Relaxed structures from a DFT study of the N vacancy at the threading mixed (a+c) dislocation in GaN (P63mc)

They can include metastable forms and reference structures, such as a clean host or a free molecule. Learned potentials proposed many of the starting structures, and made any amorphous part.

The defect in the dipole's cell (Ga336N335, charge +1), relaxed in r2SCAN:
671
Lattice="19.2073 -19.3712 2.4399 18.9034 19.3712 -3.2153 0 0 10.3674" pbc="T T T"
N 21.712 9.212 -1.77
N 16.956 11.994 -1.832
N 23.341 11.993 -1.785
N 20.177 11.979 -1.738
N 15.558 14.833 -1.745
N 18.78 14.756 -1.625
N 21.944 14.758 -1.618
Ga 28.038 7.45 -1.513
Ga 13.693 10.108 -1.542
Ga 26.45 10.163 -1.373
N 20.648 17.536 -1.402
N 17.479 17.578 -1.385
Ga 16.902 10.108 -1.256
Ga 15.363 12.939 -1.255
Ga 24.912 7.423 -1.204
Ga 23.303 10.156 -1.174
Ga 24.944 12.914 -1.179
Ga 26.616 4.717 -1.135
Ga 18.55 7.344 -1.135
Ga 21.759 7.384 -1.084
Ga 20.122 10.126 -1.135
Ga 18.593 12.886 -1.095
Ga 21.787 12.903 -1.073
Ga 20.335 4.61 -0.916
Ga 23.509 4.646 -0.946
Ga 17.284 15.706 -0.924
Ga 20.406 15.673 -0.905
Ga 28.588 2.09 -0.808
Ga 25.454 1.915 -0.713
Ga 19.121 18.465 -0.673
Ga 35.339 0.985 -0.603
Ga 32.201 1.266 -0.597
Ga 19.141 1.82 -0.63
Ga 22.299 1.864 -0.645
Ga 30.301 -0.507 -0.5
Ga 24.206 -0.887 -0.352
Ga 27.331 -0.796 -0.375
N 32.566 4.786 -0.375
N 7.08 4.64 -0.278
Ga 12.851 0.537 -0.126
Ga 34.168 3.793 -0.106
N 10.353 4.575 -0.112
N 8.859 7.394 -0.068
Ga 29.449 -3.544 -0.024
Ga 9.886 0.84 0.034
Ga 6.737 0.912 0.048
Ga 3.575 0.921 0.068
N 10.519 10.206 0.087
N 12.117 7.326 0.218
Ga 16.787 -3.8 0.309
Ga 5.445 3.695 0.27
Ga 8.655 3.662 0.334
N 29.548 4.802 0.261
N 13.713 4.41 0.399
N 27.975 7.473 0.427
N 13.723 10.181 0.428
Ga 7.205 6.466 0.452
Ga 11.927 3.572 0.558
Ga 10.425 6.409 0.639
N 15.328 7.283 0.595
N 26.403 10.185 0.572
N 12.2 -4.772 0.72
Ga 31.184 4.097 0.712
N 24.889 7.418 0.742
N 16.918 10.121 0.709
N 15.382 12.973 0.706
Ga 15.394 -6.586 0.826
Ga 31.244 -6.649 0.798
N 26.592 4.689 0.807
N 18.565 7.33 0.827
N 20.116 10.134 0.822
N 23.277 10.167 0.776
N 24.894 12.948 0.769
N 10.64 -7.436 0.88
N 17.13 4.504 0.927
Ga 29.601 6.61 0.879
N 21.759 7.374 0.87
Ga 12.077 9.198 0.869
N 18.578 12.917 0.864
N 21.752 12.929 0.881
N 20.363 4.58 1.043
N 23.523 4.62 1.005
Ga 13.672 6.282 1.018
N 17.156 15.723 1.028
N 20.338 15.705 1.049
N 33.542 -1.58 1.054
N 28.652 2.008 1.143
Ga 28.016 9.276 1.057
Ga 13.712 12.041 1.111
N 7.55 -7.388 1.236
Ga 13.842 -4.064 1.179
N 25.501 1.87 1.246
Ga 15.281 9.164 1.204
Ga 12.273 -6.583 1.329
N 9.227 -4.666 1.267
N 32.25 1.341 1.343
N 19.17 1.778 1.329
N 22.335 1.831 1.312
Ga 26.5 6.532 1.308
Ga 24.88 9.248 1.341
N 19.057 18.496 1.279
N 30.317 -0.531 1.421
N 35.379 1.067 1.358
N 16.014 1.634 1.35
Ga 28.19 3.836 1.398
Ga 16.955 6.395 1.408
Ga 18.516 9.192 1.417
Ga 16.95 11.968 1.386
Ga 23.346 11.99 1.449
Ga 10.689 -9.238 1.495
N 6.168 -4.608 1.502
Ga 20.192 6.446 1.55
Ga 23.372 6.476 1.516
Ga 21.721 9.221 1.461
Ga 20.169 11.971 1.49
Ga 15.505 14.771 1.536
Ga 33.641 -3.344 1.581
N 11.205 -1.985 1.563
N 21.081 -0.967 1.646
N 24.244 -0.928 1.604
N 27.384 -0.864 1.574
Ga 15.614 3.503 1.591
Ga 18.737 14.738 1.614
Ga 21.92 14.744 1.615
N 8.064 -1.849 1.688
N 14.766 -1.364 1.701
N 17.904 -1.06 1.714
Ga 18.814 3.648 1.741
Ga 25.137 3.729 1.67
Ga 9.164 -6.504 1.778
Ga 10.832 -3.823 1.847
N 4.906 -1.832 1.773
Ga 35.213 -0.779 1.81
N 12.834 0.569 1.803
Ga 21.999 3.695 1.76
N 34.142 3.877 1.828
Ga 17.455 17.545 1.843
Ga 20.62 17.515 1.828
N 23.031 -3.713 1.92
N 26.247 -3.675 1.94
Ga 32.118 -0.556 1.925
N 19.87 -3.751 2.006
N 29.591 -3.601 1.996
N 3.602 0.944 2.022
N 6.762 0.94 2.002
N 9.901 0.883 1.986
Ga 23.972 0.947 2.024
Ga 27.162 1.026 1.964
Ga 30.362 1.496 2.022
N 23.071 -14.725 2.13
N 24.812 -6.46 2.141
Ga 7.774 -3.708 2.138
Ga 17.673 0.826 2.098
Ga 20.808 0.907 2.066
N 19.902 -14.719 2.202
N 24.826 -11.97 2.248
N 23.266 -9.225 2.249
N 21.619 -6.488 2.172
N 16.767 -3.883 2.245
Ga 14.656 0.575 2.248
Ga 33.852 2.032 2.152
N 5.471 3.72 2.227
N 21.629 -11.98 2.269
N 26.484 -9.199 2.304
N 28.055 -6.407 2.277
Ga 4.649 -3.691 2.268
Ga 25.883 -1.791 2.337
Ga 29.074 -1.699 2.271
N 8.688 3.7 2.296
N 16.783 -14.654 2.395
N 18.473 -11.967 2.433
N 20.09 -9.246 2.352
N 18.47 -6.538 2.362
Ga 19.555 -1.886 2.426
Ga 22.716 -1.841 2.36
Ga 12.884 -1.407 2.405
Ga 9.712 -1.003 2.388
N 7.23 6.487 2.412
Ga 16.392 -2.036 2.526
Ga 3.367 -0.92 2.509
Ga 6.532 -0.93 2.46
N 11.964 3.598 2.517
N 31.063 3.756 2.524
Ga 19.615 -18.445 2.552
N 16.933 -9.255 2.614
Ga 24.667 -4.583 2.633
N 10.463 6.431 2.605
Ga 21.478 -15.68 2.736
N 31.341 -6.302 2.676
Ga 21.488 -4.622 2.671
Ga 27.953 -4.492 2.701
Ga 11.568 1.698 2.716
Ga 8.391 1.817 2.73
Ga 5.221 1.852 2.722
N 15.333 -11.934 2.752
Ga 23.231 -7.37 2.825
N 15.335 -6.558 2.765
Ga 18.385 -4.684 2.847
Ga 2.059 1.854 2.753
N 29.542 6.541 2.817
N 12.113 9.2 2.838
Ga 18.339 -15.668 2.852
Ga 20.061 -12.914 2.945
Ga 23.22 -12.907 2.853
Ga 21.692 -10.152 2.931
Ga 24.867 -10.126 2.901
Ga 20.084 -7.409 2.94
Ga 26.429 -7.325 2.871
Ga 7.101 4.612 2.944
Ga 32.667 4.692 2.874
Ga 28.07 -10.121 3.029
N 13.783 -9.238 3.007
N 13.723 -3.776 2.996
N 13.732 6.3 2.995
N 27.966 9.244 2.998
Ga 18.549 -10.159 3.115
Ga 29.636 -7.282 3.143
Ga 10.36 4.529 3.101
Ga 8.846 7.374 3.148
N 13.704 12.079 3.074
Ga 16.937 -12.879 3.182
N 12.199 -11.893 3.197
Ga 16.964 -7.437 3.228
N 15.301 9.177 3.174
N 12.21 -6.526 3.269
Ga 15.314 -4.719 3.321
Ga 31.354 -4.408 3.297
N 28.096 3.739 3.337
N 26.445 6.486 3.252
N 24.849 9.232 3.288
Ga 10.478 10.188 3.299
Ga 15.41 -10.139 3.445
N 10.632 -9.205 3.436
N 33.188 -3.517 3.363
N 16.975 6.381 3.373
Ga 12.076 7.294 3.428
N 18.522 9.196 3.378
N 21.709 9.214 3.414
N 16.952 11.997 3.351
N 20.171 11.984 3.447
N 23.338 11.994 3.399
N 15.537 3.521 3.524
Ga 29.692 4.748 3.505
N 20.178 6.426 3.506
N 23.336 6.446 3.466
N 15.485 14.843 3.484
Ga 13.828 -12.795 3.595
N 25.069 3.676 3.616
Ga 13.752 4.413 3.636
Ga 13.668 10.163 3.641
N 18.737 14.767 3.572
N 21.929 14.761 3.569
Ga 13.836 -7.443 3.665
N 9.102 -6.462 3.722
N 18.766 3.62 3.699
N 21.946 3.653 3.714
Ga 28.038 7.45 3.671
N 10.734 -3.737 3.783
N 35.129 -0.805 3.756
Ga 15.292 7.286 3.805
Ga 26.449 10.163 3.811
N 20.638 17.536 3.783
N 17.462 17.57 3.797
Ga 12.262 -10.104 3.866
N 32.101 -0.576 3.854
N 27.092 0.969 3.922
Ga 16.895 10.112 3.927
Ga 15.341 12.935 3.921
Ga 12.349 -4.726 3.966
N 17.621 0.787 4.047
N 20.752 0.859 4.019
N 23.906 0.894 3.98
N 30.294 1.346 3.958
Ga 26.617 4.715 4.048
Ga 18.548 7.346 4.048
Ga 24.912 7.423 3.979
Ga 20.118 10.129 4.048
Ga 23.302 10.157 4.009
Ga 24.942 12.915 4.005
Ga 10.706 -7.415 4.125
N 7.702 -3.658 4.084
N 33.844 2.093 4.099
Ga 17.083 4.552 4.14
Ga 21.758 7.385 4.1
Ga 18.582 12.893 4.09
Ga 21.782 12.905 4.112
N 4.586 -3.651 4.219
N 28.984 -1.783 4.234
N 14.617 0.549 4.181
Ga 23.51 4.644 4.238
N 22.661 -1.893 4.313
N 25.826 -1.85 4.289
Ga 33.488 -1.695 4.331
N 12.826 -1.327 4.341
N 9.65 -0.95 4.347
Ga 20.335 4.61 4.267
Ga 17.181 15.703 4.253
Ga 20.378 15.673 4.278
N 19.501 -1.94 4.381
N 6.468 -0.883 4.416
Ga 28.591 2.086 4.379
N 19.641 -18.414 4.508
Ga 7.577 -7.386 4.477
Ga 9.257 -4.691 4.511
N 16.388 -2.115 4.476
N 3.306 -0.881 4.463
Ga 22.301 1.863 4.538
Ga 25.459 1.909 4.469
Ga 19.1 18.456 4.51
N 21.433 -4.665 4.622
N 24.624 -4.623 4.589
Ga 35.348 0.996 4.595
Ga 32.199 1.269 4.589
Ga 15.989 1.708 4.573
Ga 19.142 1.82 4.553
N 21.497 -15.657 4.689
Ga 6.161 -4.624 4.739
N 27.896 -4.552 4.674
Ga 30.308 -0.524 4.678
N 11.503 1.785 4.674
N 2.004 1.89 4.705
N 5.173 1.891 4.676
N 8.349 1.866 4.686
N 18.348 -15.629 4.802
N 23.231 -12.89 4.807
N 23.211 -7.389 4.779
N 26.438 -7.345 4.834
N 18.306 -4.742 4.792
Ga 11.152 -2.072 4.797
Ga 24.214 -0.89 4.833
Ga 27.359 -0.819 4.792
N 32.567 4.789 4.809
N 20.055 -12.897 4.894
N 21.679 -10.15 4.882
N 24.876 -10.124 4.858
N 20.039 -7.43 4.887
Ga 8.033 -1.883 4.915
Ga 14.736 -1.284 4.939
Ga 17.882 -0.999 4.936
Ga 21.055 -0.928 4.873
N 7.08 4.639 4.905
N 28.103 -10.116 4.992
Ga 4.878 -1.853 5.003
N 16.908 -12.856 5.123
N 18.513 -10.16 5.059
N 29.705 -7.294 5.096
Ga 22.998 -3.678 5.145
Ga 26.195 -3.635 5.144
Ga 12.852 0.537 5.058
Ga 34.168 3.795 5.079
N 10.353 4.575 5.072
N 8.858 7.392 5.115
N 16.895 -7.47 5.17
N 31.235 -4.406 5.227
Ga 19.854 -3.711 5.239
Ga 9.886 0.84 5.218
Ga 6.738 0.912 5.231
Ga 18.117 -17.481 5.272
N 15.196 -4.811 5.258
Ga 29.44 -3.544 5.345
Ga 3.577 0.922 5.252
N 10.513 10.204 5.271
Ga 19.959 -14.746 5.437
Ga 23.109 -14.749 5.359
N 15.353 -10.158 5.385
Ga 21.616 -6.461 5.405
Ga 24.788 -6.43 5.37
N 29.547 4.806 5.443
N 12.115 7.327 5.402
N 13.758 -12.84 5.534
Ga 21.66 -11.987 5.502
Ga 24.835 -11.978 5.474
Ga 23.269 -9.214 5.478
Ga 26.464 -9.192 5.525
Ga 28.004 -6.371 5.498
Ga 16.788 -3.8 5.492
Ga 5.445 3.695 5.453
Ga 8.655 3.662 5.517
Ga 16.859 -14.697 5.637
Ga 20.115 -9.236 5.589
N 13.761 -7.478 5.605
Ga 18.49 -6.509 5.603
N 13.713 4.411 5.582
Ga 7.205 6.465 5.634
N 27.975 7.474 5.611
N 13.712 10.194 5.614
Ga 18.525 -11.981 5.673
Ga 11.927 3.572 5.741
N 12.199 -10.134 5.805
Ga 10.425 6.409 5.82
N 15.325 7.288 5.778
N 26.402 10.186 5.755
Ga 16.98 -9.264 5.856
Ga 31.248 -6.259 5.902
N 12.199 -4.772 5.904
Ga 31.184 4.102 5.895
N 24.888 7.419 5.925
N 16.914 10.127 5.892
N 15.367 12.971 5.887
Ga 15.397 -11.968 5.994
Ga 15.394 -6.586 6.01
N 26.59 4.692 5.99
N 18.564 7.332 6.011
Ga 12.074 9.202 6.043
N 20.113 10.135 6.005
N 23.276 10.168 5.959
N 18.569 12.916 6.049
N 24.893 12.948 5.953
N 10.639 -7.436 6.064
N 17.129 4.506 6.11
Ga 29.601 6.613 6.063
N 21.758 7.375 6.053
N 21.749 12.929 6.065
N 20.362 4.582 6.227
N 23.521 4.623 6.188
Ga 13.671 6.285 6.199
Ga 28.015 9.277 6.241
Ga 13.667 12.078 6.239
N 17.124 15.724 6.208
N 20.327 15.704 6.232
Ga 13.84 -9.267 6.251
N 33.49 -1.671 6.278
N 28.647 2.014 6.328
Ga 12.267 -11.928 6.441
N 7.549 -7.387 6.42
Ga 13.842 -4.064 6.362
N 25.492 1.877 6.427
Ga 15.274 9.174 6.375
Ga 12.273 -6.583 6.513
N 9.225 -4.665 6.45
N 32.244 1.331 6.527
N 16.013 1.635 6.534
N 19.168 1.78 6.512
N 22.331 1.833 6.495
Ga 26.499 6.535 6.492
Ga 24.879 9.249 6.525
N 19.047 18.492 6.463
Ga 33.15 -3.533 6.587
N 30.291 -0.528 6.6
N 35.363 1.029 6.551
Ga 28.189 3.841 6.581
Ga 16.953 6.398 6.59
Ga 18.512 9.196 6.598
Ga 21.719 9.223 6.644
Ga 16.933 11.977 6.566
Ga 23.344 11.991 6.633
Ga 15.429 14.8 6.641
Ga 10.689 -9.238 6.679
N 6.163 -4.608 6.687
N 11.204 -1.985 6.747
N 27.356 -0.843 6.741
Ga 20.191 6.448 6.733
Ga 23.371 6.478 6.699
Ga 20.163 11.972 6.672
N 21.077 -0.966 6.829
N 24.233 -0.924 6.786
Ga 15.614 3.504 6.774
Ga 18.714 14.741 6.779
Ga 21.913 14.745 6.796
N 8.062 -1.849 6.872
N 14.765 -1.364 6.885
N 17.902 -1.059 6.898
Ga 18.813 3.65 6.924
Ga 21.997 3.696 6.944
Ga 25.134 3.734 6.853
Ga 9.163 -6.504 6.962
Ga 10.831 -3.823 7.031
N 4.901 -1.832 6.957
Ga 35.16 -0.844 6.989
N 12.834 0.568 6.987
N 34.142 3.868 7.011
Ga 17.438 17.539 7.016
Ga 20.614 17.514 7.008
N 23.016 -3.712 7.101
N 26.204 -3.673 7.107
Ga 32.096 -0.572 7.101
Ga 27.148 1.038 7.141
N 18.056 -17.45 7.224
N 19.865 -3.751 7.189
N 3.598 0.943 7.207
N 6.761 0.94 7.186
N 9.9 0.883 7.169
Ga 20.805 0.909 7.249
Ga 23.966 0.951 7.207
Ga 30.358 1.496 7.205
N 23.071 -14.725 7.313
N 24.807 -6.461 7.328
Ga 7.771 -3.708 7.322
N 29.414 -3.533 7.267
Ga 17.671 0.827 7.282
Ga 33.849 2.02 7.332
N 19.904 -14.718 7.386
N 24.826 -11.971 7.431
N 23.264 -9.227 7.432
N 21.616 -6.488 7.356
N 16.765 -3.883 7.429
Ga 14.655 0.575 7.431
N 5.469 3.718 7.411
N 21.629 -11.98 7.453
N 20.089 -9.247 7.536
N 26.48 -9.202 7.486
N 18.468 -6.538 7.546
N 28.041 -6.402 7.465
Ga 4.64 -3.691 7.452
Ga 22.708 -1.84 7.543
Ga 25.867 -1.788 7.514
Ga 29.013 -1.644 7.483
N 8.686 3.698 7.48
N 16.785 -14.653 7.579
N 18.474 -11.966 7.617
Ga 19.552 -1.885 7.61
Ga 12.883 -1.407 7.589
Ga 9.711 -1.004 7.571
Ga 6.529 -0.93 7.644
N 7.226 6.482 7.594
Ga 19.62 -18.444 7.738
Ga 16.391 -2.036 7.71
Ga 3.359 -0.922 7.693
N 11.964 3.597 7.701
N 31.063 3.757 7.705
N 16.933 -9.254 7.798
Ga 24.643 -4.583 7.815
N 10.461 6.427 7.788
Ga 21.479 -15.68 7.92
N 15.333 -11.933 7.936
N 15.335 -6.558 7.949
N 31.306 -6.252 7.893
Ga 21.48 -4.623 7.854
Ga 27.858 -4.492 7.904
Ga 11.568 1.697 7.899
Ga 8.389 1.816 7.913
Ga 2.053 1.85 7.936
Ga 5.218 1.85 7.906
Ga 18.341 -15.665 8.039
Ga 23.22 -12.907 8.037
Ga 23.227 -7.372 8.009
Ga 18.382 -4.684 8.031
N 29.542 6.541 8
N 12.114 9.191 8.022
Ga 20.062 -12.914 8.129
Ga 21.691 -10.152 8.115
Ga 24.865 -10.128 8.084
Ga 20.082 -7.409 8.124
Ga 26.426 -7.33 8.054
Ga 7.098 4.609 8.128
Ga 32.668 4.687 8.057
Ga 28.071 -10.12 8.202
N 13.783 -9.238 8.191
N 13.722 -3.775 8.18
N 13.734 6.296 8.179
N 27.967 9.244 8.181
N 13.742 12.045 8.23
Ga 18.548 -10.159 8.299
Ga 29.661 -7.274 8.274
Ga 10.359 4.525 8.285
Ga 8.839 7.362 8.332
Ga 16.937 -12.878 8.366
N 12.2 -11.891 8.381
Ga 16.963 -7.437 8.412
N 26.445 6.488 8.436
N 15.318 9.161 8.351
N 12.21 -6.525 8.452
Ga 15.313 -4.719 8.505
N 33.019 -3.576 8.548
N 28.095 3.744 8.52
N 24.851 9.232 8.471
Ga 10.454 10.131 8.487
Ga 15.41 -10.138 8.628
N 10.632 -9.205 8.62
Ga 31.07 -4.357 8.601
N 16.98 6.376 8.556
N 23.336 6.447 8.65
Ga 12.076 7.281 8.612
N 18.526 9.194 8.56
N 15.538 3.52 8.708
Ga 29.694 4.748 8.689
N 20.179 6.426 8.69
Ga 13.828 -12.793 8.779
Ga 13.836 -7.442 8.849
N 25.067 3.68 8.799
Ga 13.752 4.409 8.82
N 9.102 -6.461 8.905
N 35.106 -0.824 8.935
N 18.767 3.619 8.882
N 21.945 3.654 8.897
Ga 12.262 -10.103 9.05
N 10.733 -3.737 8.966
N 32.083 -0.573 9.034
Ga 15.298 7.273 8.99
N 27.081 0.982 9.103
N 30.294 1.359 9.144
Ga 12.348 -4.726 9.15
N 17.621 0.787 9.231
N 20.75 0.86 9.202
N 23.903 0.897 9.163
Ga 10.706 -7.415 9.308
N 7.701 -3.658 9.268
N 33.842 2.092 9.28
Ga 17.084 4.549 9.324
N 4.582 -3.651 9.402
N 28.939 -1.714 9.432
N 14.616 0.549 9.364
N 22.654 -1.892 9.497
N 25.814 -1.845 9.471
Ga 33.45 -1.74 9.452
N 12.825 -1.326 9.525
N 9.649 -0.95 9.531
N 19.499 -1.94 9.564
N 3.302 -0.882 9.647
N 6.467 -0.883 9.599
N 19.636 -18.421 9.693
Ga 7.577 -7.386 9.661
Ga 9.256 -4.69 9.694
N 16.387 -2.115 9.66
N 21.428 -4.666 9.806
N 24.61 -4.621 9.775
Ga 15.988 1.708 9.757
N 21.494 -15.66 9.873
Ga 6.158 -4.623 9.922
N 27.83 -4.554 9.875
N 11.502 1.785 9.857
N 2.002 1.888 9.889
N 5.172 1.891 9.86
N 8.348 1.866 9.87
N 18.343 -15.64 9.987
N 23.229 -12.892 9.991
N 24.873 -10.126 10.042
N 23.209 -7.39 9.963
N 26.436 -7.352 10.018
N 18.305 -4.742 9.976
Ga 11.151 -2.072 9.98
N 20.053 -12.901 10.078
N 21.677 -10.152 10.066
N 20.038 -7.431 10.071
Ga 8.032 -1.883 10.099
Ga 14.735 -1.284 10.123
Ga 17.881 -0.998 10.12
Ga 21.051 -0.927 10.057
N 18.513 -10.161 10.243
N 28.091 -10.13 10.17
Ga 4.876 -1.853 10.185
N 16.907 -12.86 10.307
N 29.687 -7.327 10.267
Ga 22.99 -3.677 10.331
Ga 26.17 -3.625 10.346
N 16.895 -7.47 10.354
N 15.196 -4.812 10.442
Ga 19.851 -3.711 10.423
Ga 18.103 -17.498 10.453
Ga 23.107 -14.751 10.543
Ga 19.955 -14.751 10.621
N 15.353 -10.159 10.569
Ga 21.614 -6.461 10.588
Ga 24.786 -6.43 10.551
N 13.759 -12.843 10.718
Ga 21.658 -11.989 10.686
Ga 24.833 -11.98 10.658
Ga 23.267 -9.216 10.662
Ga 26.458 -9.195 10.71
Ga 27.988 -6.364 10.683
Ga 16.857 -14.702 10.82
Ga 20.114 -9.237 10.773
N 13.761 -7.478 10.789
Ga 18.489 -6.51 10.787
Ga 18.524 -11.983 10.857
N 12.199 -10.135 10.989
Ga 16.98 -9.265 11.04
Ga 15.397 -11.969 11.178
Ga 13.84 -9.267 11.435
Ga 12.268 -11.929 11.624
N 18.051 -17.456 12.405
